Relaxed structures from a DFT study of Cl on O's site in amorphous In-Ga oxide (In:Ga = 1:5)

They can include metastable forms and reference structures, such as a clean host or a free molecule. Learned potentials proposed many of the starting structures, and made any amorphous part.

A periodic cell (ClGa60In12O107, charge -1), relaxed in HSE06:
180
Lattice="13.1346 0 0 0 13.1346 0 0 0 13.1346" pbc="T T T"
O 9.394 1.876 0.282
O 6.75 9.784 0.305
Ga 0.526 6.51 0.395
O 1.164 12.669 0.435
Ga 2.49 9.217 0.582
O 11.927 10.74 0.626
Ga 10.484 7.493 0.745
O 9.439 9.072 0.718
O 7.814 4.482 1.032
O 4.13 7.83 0.993
O 8.958 11.591 1.035
Ga 0.132 3.303 1.081
Ga 3.256 2.082 1.187
O 1.616 7.694 1.304
O 6.957 0.655 1.371
In 6.552 2.816 1.642
O 0.128 5.109 1.551
Ga 10.298 2.133 1.846
O 12.057 2.187 1.764
O 3.562 0.357 1.856
O 1.647 2.561 1.924
In 5.571 9.091 1.889
Ga 2.101 12.336 1.942
Ga 5.274 12.803 1.86
O 4.487 3.18 1.99
O 9.975 6.337 2.106
O 2.356 10.473 2.102
O 11.684 8.161 2.211
Ga 8.662 10.154 2.244
Ga 8.36 12.86 2.187
Ga 11.837 9.995 2.323
Ga 8.803 5.018 2.465
O 5.355 11.064 2.487
Ga 3.147 7.231 2.563
O 7.542 8.757 2.78
O 9.822 3.591 2.945
O 2.761 5.458 2.946
O 9.609 0.785 2.989
O 10.251 10.386 3.226
O 7.878 11.542 3.449
O 1.356 13.116 3.437
Ga 3.835 4.044 3.503
Ga 10.959 7.12 3.529
O 4.64 8.057 3.454
O 13.033 10.447 3.528
O 6.839 2.993 3.649
In 0.761 5.222 3.584
O 5.671 0.177 3.704
Ga 1.29 1.9 3.654
O 7.735 5.825 3.749
Ga 1.566 9.818 3.652
O 1.985 8.054 3.918
O 0.128 3.3 4.201
O 11.933 5.753 4.176
Ga 7.961 7.67 4.214
Ga 6.157 11.552 4.159
O 2.888 2.699 4.343
In 11.117 3.868 4.574
Ga 6.736 4.551 4.621
O 4.934 4.887 4.702
O 9.733 7.821 4.66
Ga 9.815 0.796 4.864
Ga 10.207 10.656 5.035
In 6.285 1.441 5.228
O 11.247 1.854 5.165
Ga 4.95 8.526 5.203
O 5.023 10.421 5.233
Ga 1.471 12.486 5.226
O 1.822 10.629 5.303
O 1.13 1.255 5.548
O 1.224 5.901 5.49
O 6.688 7.938 5.483
O 8.326 1.609 5.587
Ga 2.112 7.495 5.713
O 9.809 12.326 5.703
O 9.572 4.441 5.919
O 11.533 9.617 5.864
O 3.243 13.006 5.862
Ga 3.026 1.818 6.027
Ga 12.848 2.284 6.116
O 6.414 12.397 6.063
O 8.919 9.898 6.169
O 13.011 12.02 6.186
O 3.815 7.612 6.28
Ga 0.143 10.113 6.324
O 4.776 2.289 6.351
O 6.935 4.003 6.361
Ga 4.58 11.846 6.391
Ga 8.512 3.103 6.673
O 12.175 3.947 6.68
Ga 12.981 5.706 6.737
Ga 10.272 8.463 6.669
O 1.046 8.499 6.799
In 4.731 4.483 6.851
O 11.496 6.791 6.851
In 8.181 11.654 7.074
Ga 10.077 5.671 7.199
O 9.026 7.165 7.165
O 2.059 2.778 7.417
In 7.096 7.557 7.508
O 12.501 1.478 7.785
O 5.701 6.082 7.804
Ga 12.792 12.774 7.821
O 9.425 2.364 8.08
Ga 2.387 4.634 8.145
O 5.461 8.72 8.094
O 6.751 1.473 8.156
O 0.82 5.515 8.186
O 4.407 11.46 8.163
O 0.018 10.15 8.267
Ga 4.395 7.23 8.482
O 1.353 12.882 8.495
O 10.282 9.219 8.573
O 3.589 0.78 8.731
Ga 1.887 1.532 8.742
In 11.387 2.995 8.71
Ga 1.362 8.826 8.674
O 10.123 4.805 8.797
O 7.37 10.559 8.807
O 8.752 12.669 8.823
O 2.659 7.447 8.884
Ga 5.571 10.268 9.008
O 11.513 12.133 8.962
Ga 8.309 1.297 9.069
Ga 5.24 1.392 9.082
Ga 11.638 10.29 9.24
Ga 2.864 12.03 9.205
O 7.875 7.346 9.543
O 2.418 10.188 9.542
Cl 4.903 3.558 9.789
Ga 9.404 8.27 9.904
O 2.31 4.798 10.069
O 0.523 7.869 10.094
O 1.15 2.191 10.22
O 12.279 4.229 10.203
Ga 8.294 11.429 10.214
O 4.869 6.723 10.277
Ga 10.818 5.292 10.421
O 10.968 1.705 10.51
Ga 1.965 6.637 10.506
O 10.776 7.12 10.469
Ga 6.619 6.582 10.588
Ga 11.242 13.036 10.557
O 5.45 0.675 10.742
O 4.949 10.238 10.697
O 8.245 1.71 10.875
Ga 0.843 4.008 10.974
O 11.655 9.818 11.039
O 2.69 12.527 11.012
Ga 12.255 8.075 11.189
O 8.776 9.469 11.212
Ga 3.072 9.768 11.22
O 9.839 12.052 11.18
O 7.099 4.93 11.312
O 12.744 12.658 11.539
O 7.17 11.832 11.577
Ga 9.75 2.411 11.719
O 2.952 7.883 11.662
Ga 4.043 0.276 11.828
O 9.871 4.302 11.752
In 1.127 0.987 11.938
Ga 5.519 4.075 11.932
O 0.962 5.778 11.925
In 6.984 0.69 12.225
O 6.399 7.481 12.223
Ga 4.498 7.026 12.326
Ga 5.674 10.838 12.322
O 1.329 9.901 12.369
O 0.468 2.948 12.492
O 3.113 1.694 12.552
Ga 8.421 5.169 12.558
In 10.154 10.681 12.638
O 4.473 5.25 12.74
O 9.015 6.892 12.716
Ga 7.899 8.51 12.655
Ga 0.225 11.316 12.703
O 6.065 2.567 12.796
O 12.069 7.356 12.879
O 3.879 10.185 12.896
O 5.176 12.554 13.056

A periodic cell (Ga60In12O108), relaxed in r2SCAN:
180
Lattice="13.1346 0 0 0 13.1346 0 0 0 13.1346" pbc="T T T"
O 3.962 9.83 0.016
O 6.803 9.812 0.151
O 8.992 2.071 0.644
Ga 0.529 6.651 0.562
O 11.853 10.738 0.56
O 0.816 12.708 0.596
Ga 10.485 7.519 0.707
O 9.449 9.096 0.669
Ga 2.3 9.502 0.73
Ga 3.117 2.019 0.907
O 8.908 11.661 0.883
O 7.707 4.613 0.996
O 4.724 7.234 1.101
O 6.768 0.653 1.246
O 1.862 7.787 1.319
O 12.048 2.13 1.387
In 6.541 2.828 1.357
O 3.42 0.285 1.64
O 4.419 3.089 1.673
Ga 0.203 3.449 1.654
O 13.107 5.338 1.712
In 5.413 9.183 1.651
Ga 5.16 12.857 1.75
Ga 10.322 2.091 1.905
Ga 8.281 12.971 2.002
O 1.774 2.454 2.1
O 10.003 6.32 2.051
Ga 8.57 10.224 2.106
Ga 1.87 12.485 2.068
O 11.718 8.178 2.173
O 2.135 10.602 2.218
Ga 11.71 10.051 2.293
Ga 8.85 4.955 2.392
Ga 3.384 7.012 2.379
O 5.27 11.126 2.363
O 7.4 8.797 2.515
O 2.607 5.395 2.739
O 9.65 0.683 2.949
O 9.957 3.596 2.955
Ga 3.88 4.073 3.173
O 10.117 10.407 3.183
O 4.131 8.464 3.292
O 7.772 11.638 3.28
O 6.779 3.008 3.423
Ga 10.896 7.168 3.492
Ga 1.373 9.6 3.625
O 12.898 10.411 3.575
O 1.466 0.122 3.715
O 5.469 0.229 3.658
O 0.162 3.489 3.72
In 0.719 5.659 3.683
O 7.89 5.79 3.749
O 4.99 5.362 3.789
Ga 1.669 2.085 3.927
Ga 7.872 7.671 3.891
O 1.513 7.788 4.018
Ga 6.071 11.623 4.031
Ga 6.531 4.654 4.319
O 11.851 5.909 4.393
O 9.603 8.086 4.41
O 3.374 2.83 4.494
In 11.254 3.83 4.561
Ga 9.898 0.532 4.804
Ga 4.876 8.654 4.972
Ga 9.93 10.138 5.029
In 6.235 1.527 5.075
O 11.377 1.626 5.112
O 6.609 8.088 5.126
O 5.032 10.506 5.179
O 1.784 10.371 5.284
Ga 1.723 12.278 5.279
O 8.41 1.443 5.536
O 9.817 12.03 5.608
O 1.374 5.702 5.727
O 1.446 1.93 5.802
Ga 2.05 7.431 5.769
O 6.692 3.692 5.91
O 9.63 4.343 5.94
O 11.512 9.425 5.937
O 6.395 12.521 5.996
O 3.205 12.857 6.11
Ga 12.806 1.988 6.236
O 3.788 7.763 6.17
O 0.093 12.045 6.223
O 8.568 9.806 6.291
Ga 0.131 10.059 6.3
Ga 3.25 2.569 6.441
Ga 8.414 3.071 6.388
Ga 4.666 11.877 6.427
O 12.171 3.729 6.502
Ga 13.131 5.301 6.849
O 4.99 1.838 6.94
O 0.905 8.34 6.875
In 8.148 11.785 6.929
O 6.106 6.255 7.005
O 9.337 7.056 7.029
In 7.451 7.998 7.096
Ga 10.85 8.116 7.051
O 3.671 4.306 7.213
Ga 10.162 5.43 7.335
O 11.777 6.471 7.269
In 5.816 4.382 7.787
Ga 4.59 7.14 7.866
O 13.019 1.321 7.958
O 5.609 8.727 7.974
Ga 13.074 12.476 7.974
O 7.999 2.989 8.145
O 0.736 4.388 8.244
O 4.509 11.465 8.239
O 0.14 10.21 8.289
O 2.909 2.088 8.384
Ga 2.49 4.891 8.486
O 2.697 6.854 8.53
Ga 1.406 8.553 8.645
O 10.509 9.129 8.621
O 8.406 13.114 8.6
Ga 4.68 1.726 8.849
O 7.469 10.685 8.754
O 1.583 12.696 8.82
O 10.413 4.528 8.904
O 11.551 12.144 8.896
Ga 5.708 10.205 9.01
Ga 1.445 1.399 9.121
Ga 8.84 1.721 9.122
In 12.156 3.158 9.092
O 7.947 7.473 9.249
Ga 2.892 11.482 9.184
O 10.683 1.639 9.302
Ga 11.725 10.363 9.325
O 5.139 6.102 9.389
O 2.663 9.658 9.425
O 5.415 3.279 9.526
Ga 9.436 8.282 9.903
Ga 8.309 11.821 9.957
O 0.665 7.64 10.103
Ga 6.652 6.638 10.218
O 4.923 0.631 10.302
O 2.374 4.766 10.319
O 10.773 7.067 10.445
Ga 11.205 0.151 10.46
O 0.587 2.258 10.451
Ga 10.735 5.23 10.601
O 12.386 4.505 10.725
Ga 2.193 6.595 10.747
O 5.135 10.062 10.735
O 8.352 1.709 10.925
O 9.909 11.985 10.867
O 7.192 5.007 11.017
O 2.978 11.693 11.012
Ga 12.305 7.97 11.132
O 11.812 9.756 11.052
Ga 5.56 4.017 11.242
O 8.825 9.424 11.202
Ga 3.288 9.707 11.313
Ga 0.942 4.146 11.426
O 7.182 12.041 11.356
O 12.79 12.614 11.364
O 3.388 7.782 11.459
Ga 3.733 0.065 11.695
In 6.624 0.831 11.803
O 6.393 7.526 11.834
O 11.159 1.407 11.89
O 9.778 4.263 11.888
Ga 9.641 2.374 12.091
O 4.51 5.115 12.181
O 1.263 5.901 12.227
Ga 5.899 10.943 12.169
O 2.824 1.487 12.321
O 6.02 2.664 12.445
Ga 4.724 6.869 12.447
O 1.337 9.914 12.359
Ga 8.274 5.21 12.484
In 10.096 10.715 12.504
In 0.033 1.274 12.592
Ga 7.908 8.478 12.561
Ga 0.146 11.321 12.601
O 8.981 6.895 12.673
O 5.093 12.531 12.819
O 12.107 7.355 12.856
O 0.781 3.192 12.978
